Relaxed structures: P63/mmc Ru(10-10) on Ccce AuSn4(001)

7 cells of Ru(10-10) on 2 of AuSn4(001), with [2-423] along [1-10]; the film is strained by +0.5% and −4.8% in the plane and +1.6% along its normal. The learned potential PET-MAD placed the film on the substrate, for up to three pairs of terminations. DFT then relaxed up to 6 Å on each side of the interface, with the rest of the substrate held and the rest of the film rigid, and the same atoms of each slab alone.

The interface (Au8Ru70Sn32), relaxed in r2SCAN+rVV10:
110
Lattice="-3.2663 5.9015 0 -9.7989 -5.9015 0 0 0 38.4" pbc="T T F"
Sn -7.781 1.385 7.445
Sn -1.249 1.385 7.445
Sn -11.8 -1.388 7.454
Sn -5.267 -1.388 7.454
Au -9.794 0.008 8.667
Au -3.262 0.008 8.667
Sn -8.776 -4.345 9.362
Sn -7.549 -1.548 9.36
Sn -5.51 1.556 9.362
Sn -4.283 4.354 9.36
Sn -10.972 -1.573 10.621
Sn -4.44 -1.573 10.621
Sn -8.623 1.577 10.629
Sn -2.091 1.577 10.629
Au -6.533 0.001 11.645
Au 0 0.001 11.645
Sn -7.601 -4.356 12.713
Sn -8.73 -1.545 12.713
Sn -4.335 1.545 12.713
Sn -5.464 4.356 12.713
Sn -11.997 -1.545 13.809
Sn -5.464 -1.545 13.809
Sn -7.601 1.545 13.809
Sn -1.068 1.545 13.809
Au -9.795 -0.009 14.786
Au -3.256 0.045 14.857
Sn -5.383 1.706 15.844
Sn -4.364 4.45 15.884
Sn -8.549 -4.507 16.096
Sn -7.898 -1.582 16.057
Sn -1.887 2.117 16.644
Sn -4.758 -1.341 16.889
Au -0.442 -0.041 18.111
Sn -8.468 1.628 18.305
Au -5.574 0.881 18.43
Sn -8.102 -4.363 19.14
Sn -11.651 -1.825 19.121
Sn -7.463 -1.248 19.086
Sn -6.151 3.623 19.107
Sn -2.778 1.026 19.209
Ru -5.452 -3 20.742
Ru -9.24 0.362 20.724
Ru -10.214 -4.711 20.821
Ru -9.611 -2.2 20.785
Ru -5.033 -0.478 20.78
Ru -4.065 4.564 20.787
Ru -4.608 2.054 20.864
Ru -6.916 1.199 21.636
Ru -7.786 -3.851 21.721
Ru -7.33 -1.328 21.732
Ru -11.538 -0.479 21.651
Ru -2.712 0.328 21.735
Ru -2.223 2.883 21.656
Ru -6.458 3.744 21.739
Ru -9.918 -3.438 23.143
Ru -9.45 -0.915 23.144
Ru -0.581 -0.069 23.142
Ru -8.984 1.619 23.143
Ru -4.324 3.313 23.149
Ru -5.258 -1.746 23.191
Ru -4.801 0.775 23.154
Ru -7.579 -2.598 24.001
Ru -11.782 -1.753 23.954
Ru -2.918 -0.907 24.011
Ru -7.131 -0.059 23.977
Ru -11.317 0.777 23.973
Ru -2.458 1.621 23.979
Ru -6.656 2.458 23.977
Ru -10.153 -4.701 25.531
Ru -5.484 -3.019 25.539
Ru -9.693 -2.17 25.533
Ru -5.027 -0.489 25.543
Ru -9.223 0.355 25.532
Ru -4.555 2.042 25.538
Ru -4.077 4.569 25.54
Ru -7.821 -3.859 26.354
Ru -7.354 -1.33 26.354
Ru -11.554 -0.487 26.354
Ru -2.688 0.356 26.354
Ru -6.888 1.199 26.354
Ru -2.221 2.885 26.354
Ru -6.421 3.728 26.354
Ru -9.921 -3.439 27.926
Ru -5.255 -1.753 27.926
Ru -9.455 -0.91 27.926
Ru -0.589 -0.067 27.926
Ru -4.788 0.776 27.926
Ru -8.988 1.619 27.926
Ru -4.322 3.305 27.926
Ru -7.588 -2.596 28.728
Ru -11.787 -1.753 28.728
Ru -2.921 -0.91 28.728
Ru -7.121 -0.067 28.728
Ru -11.32 0.776 28.728
Ru -2.455 1.619 28.728
Ru -6.654 2.462 28.728
Ru -10.155 -4.703 30.257
Ru -5.489 -3.017 30.257
Ru -9.689 -2.174 30.257
Ru -5.023 -0.488 30.257
Ru -9.222 0.355 30.257
Ru -4.556 2.041 30.257
Ru -4.089 4.57 30.257
Ru -7.826 -3.86 30.973
Ru -7.359 -1.331 30.973
Ru -11.559 -0.487 30.973
Ru -2.693 0.356 30.973
Ru -6.892 1.199 30.973
Ru -2.226 2.885 30.973
Ru -6.426 3.728 30.973

The strained slab of P63/mmc Ru(10-10) alone (Ru70), relaxed in r2SCAN+rVV10:
70
Lattice="-3.2663 5.9015 0 -9.7989 -5.9015 0 0 0 23.04" pbc="T T F"
Ru -10.139 -4.699 6.467
Ru -5.473 -3.013 6.466
Ru -9.672 -2.17 6.466
Ru -5.005 -0.484 6.466
Ru -9.205 0.359 6.466
Ru -4.539 2.045 6.466
Ru -4.072 4.574 6.466
Ru -7.805 -3.856 7.192
Ru -7.338 -1.327 7.192
Ru -11.537 -0.484 7.192
Ru -2.672 0.359 7.192
Ru -6.871 1.202 7.192
Ru -2.205 2.888 7.192
Ru -6.405 3.731 7.192
Ru -9.904 -3.435 8.741
Ru -5.238 -1.749 8.741
Ru -9.437 -0.906 8.741
Ru -0.572 -0.063 8.741
Ru -4.771 0.78 8.741
Ru -8.971 1.623 8.741
Ru -4.305 3.309 8.741
Ru -7.572 -2.592 9.551
Ru -11.771 -1.749 9.551
Ru -2.905 -0.906 9.551
Ru -7.105 -0.063 9.551
Ru -11.305 0.781 9.551
Ru -2.439 1.624 9.551
Ru -6.638 2.467 9.551
Ru -10.138 -4.7 11.108
Ru -5.472 -3.014 11.108
Ru -9.671 -2.171 11.108
Ru -5.005 -0.484 11.108
Ru -9.204 0.359 11.108
Ru -4.538 2.045 11.108
Ru -4.072 4.574 11.108
Ru -7.804 -3.856 11.92
Ru -7.338 -1.327 11.92
Ru -11.537 -0.484 11.92
Ru -2.671 0.359 11.92
Ru -6.871 1.202 11.92
Ru -2.205 2.888 11.92
Ru -6.404 3.731 11.92
Ru -9.905 -3.436 13.493
Ru -5.239 -1.75 13.493
Ru -9.438 -0.907 13.493
Ru -0.572 -0.064 13.493
Ru -4.772 0.779 13.493
Ru -8.971 1.622 13.493
Ru -4.305 3.308 13.493
Ru -7.571 -2.593 14.295
Ru -11.771 -1.75 14.295
Ru -2.905 -0.907 14.295
Ru -7.104 -0.064 14.295
Ru -11.304 0.779 14.295
Ru -2.438 1.622 14.295
Ru -6.638 2.465 14.295
Ru -10.139 -4.7 15.824
Ru -5.473 -3.014 15.824
Ru -9.672 -2.171 15.824
Ru -5.006 -0.485 15.824
Ru -9.206 0.358 15.824
Ru -4.54 2.044 15.824
Ru -4.073 4.573 15.824
Ru -7.809 -3.857 16.54
Ru -7.342 -1.328 16.54
Ru -11.542 -0.485 16.54
Ru -2.676 0.359 16.54
Ru -6.876 1.202 16.54
Ru -2.21 2.888 16.54
Ru -6.409 3.731 16.54
